Relaxed structures from a DFT study of these cases:
- N in place of one Ti atom 1.0 Å below the Si-terminated C49-TiSi2(021) surface; axes a < c < b
- N in place of one Ti atom 1.3 Å below the Si-terminated C49-TiSi2(021) surface; axes a < c < b
- N in place of one Ti atom 4.2 Å below the Si-terminated C49-TiSi2(021) surface; axes a < c < b
- N in place of one Ti atom 4.5 Å below the Si-terminated C49-TiSi2(021) surface; axes a < c < b

They can include metastable forms, forms that only their symmetry keeps from distorting, and reference structures, such as a clean host or a free molecule. Many lattices were held, and may come from another functional. Learned potentials proposed many of the starting structures, and made any amorphous part.

A slab (1 N, 48 Si and 23 Ti atoms), relaxed in rev-vdW-DF2 with the first 24 atoms held:
72
Lattice="9.3262 0 0 -3.2944 8.7249 0 0 0 25.3" pbc="T T F"
Si 5.663 0.383 5.5
Si 7.674 3.291 5.5
Si 0.358 6.2 5.5
Si 3.088 2.163 5.871
Si 5.099 5.072 5.871
Si -2.217 7.98 5.871
Ti 8.273 0.728 6.526
Ti 0.958 3.636 6.526
Ti 2.968 6.545 6.526
Ti 5.544 2.615 6.798
Ti -1.771 5.523 6.798
Ti 0.239 8.431 6.798
Si 1.403 1.179 7.454
Si 3.414 4.087 7.454
Si 5.425 6.996 7.454
Si 6.144 0.051 7.824
Si 8.154 2.959 7.824
Si 0.839 5.868 7.824
Si 4.296 1.328 8.66
Si 6.307 4.237 8.66
Si -1.009 7.145 8.66
Si 9.037 0.2 9.031
Si 1.721 3.109 9.031
Si 3.732 6.017 9.031
Ti 6.915 1.668 9.694
Ti -0.403 4.577 9.701
Ti 1.609 7.484 9.693
Ti 2.178 0.647 10.01
Ti 4.185 3.551 10.01
Ti 6.197 6.462 10.01
Si 0.046 2.118 10.636
Si 2.056 5.025 10.636
Si 4.064 7.936 10.631
Si 4.79 0.987 10.994
Si 6.79 3.898 10.989
Si -0.522 6.813 10.989
Si 2.959 2.253 11.871
Si 4.965 5.161 11.866
Si -2.347 8.073 11.867
Si 7.67 1.149 12.214
Si 0.353 4.054 12.233
Si 2.362 6.96 12.214
Ti -1.768 5.521 12.841
Ti 5.556 2.593 12.86
Ti 0.264 8.428 12.86
Ti 0.807 1.583 13.141
Ti 2.825 4.502 13.141
Ti 4.837 7.402 13.131
Si 7.995 3.068 13.826
Si 0.681 5.978 13.825
Si 6.035 0.126 13.882
Si 3.494 1.882 14.213
Si 5.489 4.807 14.199
Si -1.83 7.707 14.2
Si 8.869 0.269 14.975
Si 1.633 3.17 14.985
Si 3.608 6.151 14.975
Si 6.281 2.053 15.499
Si -1.037 5.016 15.497
Si 1.025 7.939 15.498
Ti 2.129 0.641 15.959
Ti 4.173 3.599 15.958
Ti 6.102 6.526 16.039
Ti -0.504 2.514 16.281
Ti 1.492 5.4 16.281
Si 6.673 3.938 16.989
Si -0.601 6.908 16.989
Si 4.6 1.118 17.093
Si 1.935 2.961 17.292
Si 8.766 0.217 17.37
Si 3.618 6.27 17.37
N 4.997 7.292 17.576

A slab (1 N, 48 Si and 23 Ti atoms), relaxed in rev-vdW-DF2 with the first 24 atoms held:
72
Lattice="9.3262 0 0 -3.2944 8.7249 0 0 0 25.3" pbc="T T F"
Si 5.663 0.383 5.5
Si 7.674 3.291 5.5
Si 0.358 6.2 5.5
Si 3.088 2.163 5.871
Si 5.099 5.072 5.871
Si -2.217 7.98 5.871
Ti 8.273 0.728 6.526
Ti 0.958 3.636 6.526
Ti 2.968 6.545 6.526
Ti 5.544 2.615 6.798
Ti -1.771 5.523 6.798
Ti 0.239 8.431 6.798
Si 1.403 1.179 7.454
Si 3.414 4.087 7.454
Si 5.425 6.996 7.454
Si 6.144 0.051 7.824
Si 8.154 2.959 7.824
Si 0.839 5.868 7.824
Si 4.296 1.328 8.66
Si 6.307 4.237 8.66
Si -1.009 7.145 8.66
Si 9.037 0.2 9.031
Si 1.721 3.109 9.031
Si 3.732 6.017 9.031
Ti 6.916 1.67 9.695
Ti -0.404 4.572 9.709
Ti 1.607 7.484 9.691
Ti 2.175 0.65 10.007
Ti 4.182 3.553 10.016
Ti 6.195 6.461 10.004
Si 0.048 2.117 10.644
Si 2.053 5.019 10.631
Si 4.067 7.944 10.619
Si 4.781 0.997 10.997
Si 6.783 3.895 11.001
Si -0.529 6.813 10.983
Si -2.363 8.092 11.839
Si 2.929 2.265 11.871
Si 4.959 5.171 11.861
Si 7.679 1.151 12.225
Si 0.366 4.046 12.236
Si 2.364 6.953 12.183
Ti -1.764 5.518 12.848
Ti 0.247 8.431 12.841
Ti 5.554 2.577 12.905
Ti 4.854 7.417 13.109
Ti 0.772 1.564 13.202
Ti 2.834 4.52 13.166
Si 6.015 0.098 13.755
Si 8.007 3.078 13.832
Si 0.709 5.99 13.819
Si -1.884 7.732 14.138
Si 3.437 1.907 14.199
Si 5.445 4.836 14.194
Si 1.62 3.197 15.01
Si 3.662 6.26 15.015
Si 8.819 0.14 15.286
Si 0.964 7.985 15.417
Si 6.27 2.196 15.482
Si -0.973 5.036 15.453
Ti 2.058 0.614 15.941
Ti 4.168 3.611 16.021
Ti 6.23 6.473 15.974
N 7.383 0.92 16.244
Ti -0.539 2.56 16.26
Ti 1.543 5.432 16.267
Si 6.755 4.059 17.022
Si -0.571 6.908 17
Si 2.94 8.452 16.962
Si 4.306 1.189 17.103
Si 1.828 2.972 17.335
Si 3.917 6.27 17.36

A slab (1 N, 48 Si and 23 Ti atoms), relaxed in rev-vdW-DF2 with the first 24 atoms held:
72
Lattice="9.3262 0 0 -3.2944 8.7249 0 0 0 25.3" pbc="T T F"
Si 5.663 0.383 5.5
Si 7.674 3.291 5.5
Si 0.358 6.2 5.5
Si 3.088 2.163 5.871
Si 5.099 5.072 5.871
Si -2.217 7.98 5.871
Ti 8.273 0.728 6.526
Ti 0.958 3.636 6.526
Ti 2.968 6.545 6.526
Ti 5.544 2.615 6.798
Ti -1.771 5.523 6.798
Ti 0.239 8.431 6.798
Si 1.403 1.179 7.454
Si 3.414 4.087 7.454
Si 5.425 6.996 7.454
Si 6.144 0.051 7.824
Si 8.154 2.959 7.824
Si 0.839 5.868 7.824
Si 4.296 1.328 8.66
Si 6.307 4.237 8.66
Si -1.009 7.145 8.66
Si 9.037 0.2 9.031
Si 1.721 3.109 9.031
Si 3.732 6.017 9.031
Ti 6.911 1.667 9.699
Ti -0.406 4.578 9.698
Ti 1.61 7.484 9.698
Ti 2.172 0.639 10.002
Ti 4.19 3.558 9.995
Ti 6.198 6.462 10.018
Si 0.049 2.113 10.623
Si 2.062 5.026 10.629
Si 4.075 7.93 10.64
Si 4.786 0.992 11
Si 6.782 3.899 10.989
Si -0.535 6.814 10.984
Si 2.951 2.266 11.84
Si 4.967 5.157 11.88
Si -2.317 8.048 11.949
Si 7.677 1.159 12.225
Si 0.351 4.05 12.207
Si 2.362 6.965 12.227
Ti -1.779 5.513 12.846
Ti 0.222 8.422 12.847
Ti 5.533 2.64 12.864
Ti 0.818 1.616 13.101
Ti 2.823 4.493 13.127
Ti 4.819 7.399 13.163
Si 5.996 0.178 13.795
Si 7.995 3.068 13.818
Si 0.687 5.958 13.791
Si 3.452 1.894 14.165
Si 5.506 4.92 14.271
Si -1.837 7.53 14.386
Si 9.013 0.283 14.936
Si 1.59 3.172 14.967
Si 3.54 6.088 15.034
Si 1.05 7.909 15.433
Si 6.288 2.144 15.495
Si -1.094 5.086 15.456
Ti 2.176 0.669 15.995
Ti 4.11 3.552 15.966
Ti 1.381 5.381 16.211
Ti 3.6 8.368 16.24
Ti -0.527 2.475 16.264
Si 4.696 1.044 16.983
Si 5.043 5.653 17.041
Si -0.53 6.999 17.008
Si 6.813 3.973 17.15
Si 9.279 0.052 17.339
Si 1.841 3.047 17.289
N 5.01 7.321 17.422

A slab (1 N, 48 Si and 23 Ti atoms), relaxed in rev-vdW-DF2 with the first 24 atoms held:
72
Lattice="9.3262 0 0 -3.2944 8.7249 0 0 0 25.3" pbc="T T F"
Si 5.663 0.383 5.5
Si 7.674 3.291 5.5
Si 0.358 6.2 5.5
Si 3.088 2.163 5.871
Si 5.099 5.072 5.871
Si -2.217 7.98 5.871
Ti 8.273 0.728 6.526
Ti 0.958 3.636 6.526
Ti 2.968 6.545 6.526
Ti 5.544 2.615 6.798
Ti -1.771 5.523 6.798
Ti 0.239 8.431 6.798
Si 1.403 1.179 7.454
Si 3.414 4.087 7.454
Si 5.425 6.996 7.454
Si 6.144 0.051 7.824
Si 8.154 2.959 7.824
Si 0.839 5.868 7.824
Si 4.296 1.328 8.66
Si 6.307 4.237 8.66
Si -1.009 7.145 8.66
Si 9.037 0.2 9.031
Si 1.721 3.109 9.031
Si 3.732 6.017 9.031
Ti 6.912 1.668 9.695
Ti -0.405 4.578 9.696
Ti 1.608 7.486 9.695
Ti 2.17 0.639 10.003
Ti 4.19 3.56 10.003
Ti 6.197 6.462 10.024
Si 0.051 2.113 10.625
Si 2.062 5.022 10.625
Si 4.073 7.93 10.639
Si 4.782 0.992 10.993
Si 6.784 3.906 10.986
Si -0.531 6.815 10.986
Si 2.949 2.26 11.849
Si 4.995 5.141 11.941
Si -2.318 8.052 11.941
Si 7.677 1.161 12.211
Si 0.355 4.053 12.203
Si 2.353 6.949 12.211
Ti 5.536 2.633 12.843
Ti -1.762 5.516 12.848
Ti 0.218 8.432 12.843
Ti 0.811 1.61 13.121
Ti 2.802 4.489 13.121
Ti 4.825 7.41 13.156
Si 5.981 0.164 13.752
Si 8.014 3.074 13.806
Si 0.682 5.958 13.806
Si 3.452 1.911 14.186
Si 5.64 4.878 14.377
Si -1.845 7.541 14.379
Si 8.982 0.256 14.972
Si 1.589 3.2 14.987
Si 3.66 6.049 14.972
Si 6.291 2.077 15.391
Si 1.006 7.922 15.392
Si -1.112 5.067 15.522
Ti 2.134 0.666 15.994
Ti 4.152 3.585 15.994
Ti 3.485 8.337 16.225
Ti -0.546 2.462 16.276
Ti 1.525 5.458 16.277
Si 4.657 1.079 16.954
Si 6.626 3.812 17.007
Si -0.499 6.996 17.006
Si 1.814 3.044 17.3
Si 9.131 0.058 17.397
Si 3.896 5.979 17.398
N 4.768 7.449 17.585

A slab (1 N, 48 Si and 23 Ti atoms), relaxed in rev-vdW-DF2 with the first 24 atoms held:
72
Lattice="9.3262 0 0 -3.2944 8.7249 0 0 0 25.3" pbc="T T F"
Si 5.663 0.383 5.5
Si 7.674 3.291 5.5
Si 0.358 6.2 5.5
Si 3.088 2.163 5.871
Si 5.099 5.072 5.871
Si -2.217 7.98 5.871
Ti 8.273 0.728 6.526
Ti 0.958 3.636 6.526
Ti 2.968 6.545 6.526
Ti 5.544 2.615 6.798
Ti -1.771 5.523 6.798
Ti 0.239 8.431 6.798
Si 1.403 1.179 7.454
Si 3.414 4.087 7.454
Si 5.425 6.996 7.454
Si 6.144 0.051 7.824
Si 8.154 2.959 7.824
Si 0.839 5.868 7.824
Si 4.296 1.328 8.66
Si 6.307 4.237 8.66
Si -1.009 7.145 8.66
Si 9.037 0.2 9.031
Si 1.721 3.109 9.031
Si 3.732 6.017 9.031
Ti 6.91 1.667 9.695
Ti -0.405 4.577 9.699
Ti 1.612 7.485 9.694
Ti 2.172 0.643 10.001
Ti 4.186 3.554 10.004
Ti 6.199 6.465 10.018
Si 0.048 2.11 10.63
Si 2.06 5.023 10.631
Si 4.075 7.934 10.635
Si 4.782 0.99 10.995
Si 6.785 3.894 10.985
Si -0.52 6.817 10.982
Si 2.944 2.257 11.851
Si 4.982 5.145 11.906
Si -2.307 8.057 11.937
Si 7.674 1.16 12.221
Si 0.347 4.047 12.214
Si 2.365 6.958 12.219
Ti 5.533 2.618 12.847
Ti -1.756 5.525 12.822
Ti 0.234 8.426 12.848
Ti 0.799 1.61 13.14
Ti 2.804 4.494 13.133
Ti 4.835 7.413 13.126
Si 6.01 0.159 13.796
Si 7.984 3.079 13.834
Si 0.691 5.957 13.797
Si 3.455 1.894 14.179
Si 5.57 4.869 14.273
Si -1.823 7.556 14.36
Si 8.993 0.227 15.003
Si 1.598 3.182 14.997
Si 3.684 6.079 15.013
Si 1.037 7.898 15.425
Si 6.294 2.085 15.462
Si -1.123 5.096 15.453
Ti 2.145 0.698 16.016
Ti 4.159 3.558 16.021
Ti -0.567 2.547 16.296
Ti 1.492 5.435 16.258
Ti 3.543 8.313 16.289
Si 4.684 0.99 16.99
Si -0.59 6.982 16.974
Si 6.697 3.967 17.126
Si 9.18 0.048 17.312
Si 1.799 3.061 17.319
Si 4.006 5.902 17.415
N 5.14 4.579 17.536

A slab (1 N, 48 Si and 23 Ti atoms), relaxed in rev-vdW-DF2 with the first 24 atoms held:
72
Lattice="9.3262 0 0 -3.2944 8.7249 0 0 0 25.3" pbc="T T F"
Si 5.663 0.383 5.5
Si 7.674 3.291 5.5
Si 0.358 6.2 5.5
Si 3.088 2.163 5.871
Si 5.099 5.072 5.871
Si -2.217 7.98 5.871
Ti 8.273 0.728 6.526
Ti 0.958 3.636 6.526
Ti 2.968 6.545 6.526
Ti 5.544 2.615 6.798
Ti -1.771 5.523 6.798
Ti 0.239 8.431 6.798
Si 1.403 1.179 7.454
Si 3.414 4.087 7.454
Si 5.425 6.996 7.454
Si 6.144 0.051 7.824
Si 8.154 2.959 7.824
Si 0.839 5.868 7.824
Si 4.296 1.328 8.66
Si 6.307 4.237 8.66
Si -1.009 7.145 8.66
Si 9.037 0.2 9.031
Si 1.721 3.109 9.031
Si 3.732 6.017 9.031
Ti 6.92 1.667 9.691
Ti -0.416 4.586 9.701
Ti 1.611 7.479 9.691
Ti 2.174 0.639 10.028
Ti 4.191 3.557 10.028
Ti 6.192 6.465 9.996
Si 0.06 2.129 10.62
Si 2.051 5.009 10.62
Si 4.097 7.913 10.721
Si 4.781 0.993 10.978
Si 6.739 3.924 10.986
Si -0.564 6.851 10.986
Si 2.964 2.249 11.882
Si 4.966 5.325 11.935
Si -2.5 8.015 11.935
Si 7.713 1.179 12.167
Si 0.362 4.048 12.216
Si 2.348 6.909 12.167
Ti -1.734 5.497 12.826
Ti 5.581 2.586 12.87
Ti 0.279 8.407 12.87
Ti 0.817 1.56 13.146
Ti 2.851 4.501 13.146
Si 5.954 0.182 13.714
Si 8.017 3.054 13.81
Si 0.701 5.962 13.81
Si 3.508 1.873 14.216
Si 5.562 4.815 14.228
Si -1.813 7.637 14.228
N 3.973 7.999 14.513
Si 8.856 0.089 14.863
Si 3.771 6.225 14.863
Si 1.66 3.15 14.993
Si 6.289 2.099 15.499
Si -0.952 4.956 15.464
Si 0.984 7.916 15.499
Ti 2.165 0.656 16.015
Ti 4.172 3.559 16.015
Ti -0.502 2.418 16.219
Ti 1.581 5.432 16.219
Ti 6.258 6.419 16.161
Ti 3.465 8.35 16.499
Si 4.643 1.088 17.011
Si 6.783 3.916 17.018
Si -0.541 6.813 17.018
Si 9.17 0.085 17.231
Si 3.886 5.932 17.231
Si 1.843 3.024 17.306

A slab (1 N, 48 Si and 23 Ti atoms), relaxed in rev-vdW-DF2 with the first 24 atoms held:
72
Lattice="9.3262 0 0 -3.2944 8.7249 0 0 0 25.3" pbc="T T F"
Si 5.663 0.383 5.5
Si 7.674 3.291 5.5
Si 0.358 6.2 5.5
Si 3.088 2.163 5.871
Si 5.099 5.072 5.871
Si -2.217 7.98 5.871
Ti 8.273 0.728 6.526
Ti 0.958 3.636 6.526
Ti 2.968 6.545 6.526
Ti 5.544 2.615 6.798
Ti -1.771 5.523 6.798
Ti 0.239 8.431 6.798
Si 1.403 1.179 7.454
Si 3.414 4.087 7.454
Si 5.425 6.996 7.454
Si 6.144 0.051 7.824
Si 8.154 2.959 7.824
Si 0.839 5.868 7.824
Si 4.296 1.328 8.66
Si 6.307 4.237 8.66
Si -1.009 7.145 8.66
Si 9.037 0.2 9.031
Si 1.721 3.109 9.031
Si 3.732 6.017 9.031
Ti 6.883 1.679 9.683
Ti -0.423 4.601 9.683
Ti 1.61 7.483 9.669
Ti 2.175 0.646 9.98
Ti 4.174 3.551 10.002
Ti 6.195 6.474 10.002
Si 0.028 2.129 10.605
Si 2.05 5.035 10.612
Si 4.056 7.937 10.612
Si 4.729 0.896 11.047
Si 6.774 3.913 10.981
Si -0.452 6.893 11.047
Si 4.934 5.186 11.826
Si 2.944 2.196 11.889
Si -2.298 8.103 11.889
Si 7.654 1.145 12.196
Si 0.349 4.068 12.195
Si 2.246 7.044 12.234
Ti 5.511 2.609 12.825
Ti -1.778 5.556 12.825
Ti 0.742 1.636 13.105
Ti 2.813 4.514 13.094
Ti 4.813 7.407 13.094
Si 6.028 0.169 13.769
Si 7.982 3.078 13.78
Si 0.687 5.934 13.768
Si 3.476 1.684 14.148
Si -1.632 7.787 14.148
Si 5.481 4.808 14.161
N -0.145 8.697 14.586
Si 3.633 6.085 14.937
Si 9.032 0.234 14.973
Si 1.688 3.101 14.973
Si 6.281 2.098 15.422
Si -1.028 5.016 15.421
Si 0.976 7.922 15.785
Ti 4.126 3.546 15.934
Ti 6.182 6.521 15.934
Ti -0.55 2.53 16.247
Ti 1.472 5.421 16.208
Ti 3.491 8.341 16.208
Ti 2.069 0.719 16.286
Si 6.671 3.985 16.964
Si 4.801 1.167 17.13
Si -0.679 6.729 17.129
Si 9.07 0.144 17.318
Si 1.785 3.097 17.318
Si 3.848 5.936 17.255

A slab (1 N, 48 Si and 23 Ti atoms), relaxed in rev-vdW-DF2 with the first 24 atoms held:
72
Lattice="9.3262 0 0 -3.2944 8.7249 0 0 0 25.3" pbc="T T F"
Si 5.663 0.383 5.5
Si 7.674 3.291 5.5
Si 0.358 6.2 5.5
Si 3.088 2.163 5.871
Si 5.099 5.072 5.871
Si -2.217 7.98 5.871
Ti 8.273 0.728 6.526
Ti 0.958 3.636 6.526
Ti 2.968 6.545 6.526
Ti 5.544 2.615 6.798
Ti -1.771 5.523 6.798
Ti 0.239 8.431 6.798
Si 1.403 1.179 7.454
Si 3.414 4.087 7.454
Si 5.425 6.996 7.454
Si 6.144 0.051 7.824
Si 8.154 2.959 7.824
Si 0.839 5.868 7.824
Si 4.296 1.328 8.66
Si 6.307 4.237 8.66
Si -1.009 7.145 8.66
Si 9.037 0.2 9.031
Si 1.721 3.109 9.031
Si 3.732 6.017 9.031
Ti 6.834 1.679 9.733
Ti -0.395 4.603 9.69
Ti 1.611 7.501 9.676
Ti 2.16 0.635 9.975
Ti 4.196 3.541 10.011
Ti 6.201 6.477 9.997
Si 0.003 2.134 10.612
Si 2.063 5.03 10.608
Si 4.065 7.951 10.609
Si 6.809 3.951 10.973
Si -0.437 6.906 11.047
Si 4.578 0.882 11.156
Si 2.684 2.4 11.69
Si 4.965 5.198 11.849
Si -2.294 8.072 11.92
Si 7.657 1.158 12.211
Si 0.347 4.096 12.221
Si 2.316 6.935 12.17
Ti 5.596 2.712 12.825
Ti -1.749 5.574 12.843
N 4.544 0.828 13.002
Ti 0.778 1.608 13.136
Ti 2.829 4.466 13.113
Ti 4.767 7.425 13.094
Si 5.988 0.124 13.815
Si 8.018 3.097 13.796
Si 0.703 6.057 13.805
Si 3.348 1.754 14.017
Si 5.52 4.85 14.185
Si -1.578 7.761 14.204
Si 8.983 0.207 14.965
Si 1.58 3.202 14.976
Si 3.622 6.066 14.959
Si 6.296 2.118 15.406
Si -1.045 5.013 15.474
Si 0.868 7.881 15.658
Ti 4.106 3.546 15.851
Ti 2.068 0.713 16.033
Ti 6.152 6.521 15.99
Ti 3.435 8.337 16.201
Ti -0.555 2.503 16.253
Ti 1.478 5.425 16.278
Si 4.659 1.141 16.95
Si 6.632 3.967 16.983
Si -0.696 6.762 17.14
Si 9.093 0.114 17.292
Si 1.839 3.035 17.282
Si 3.862 5.923 17.273
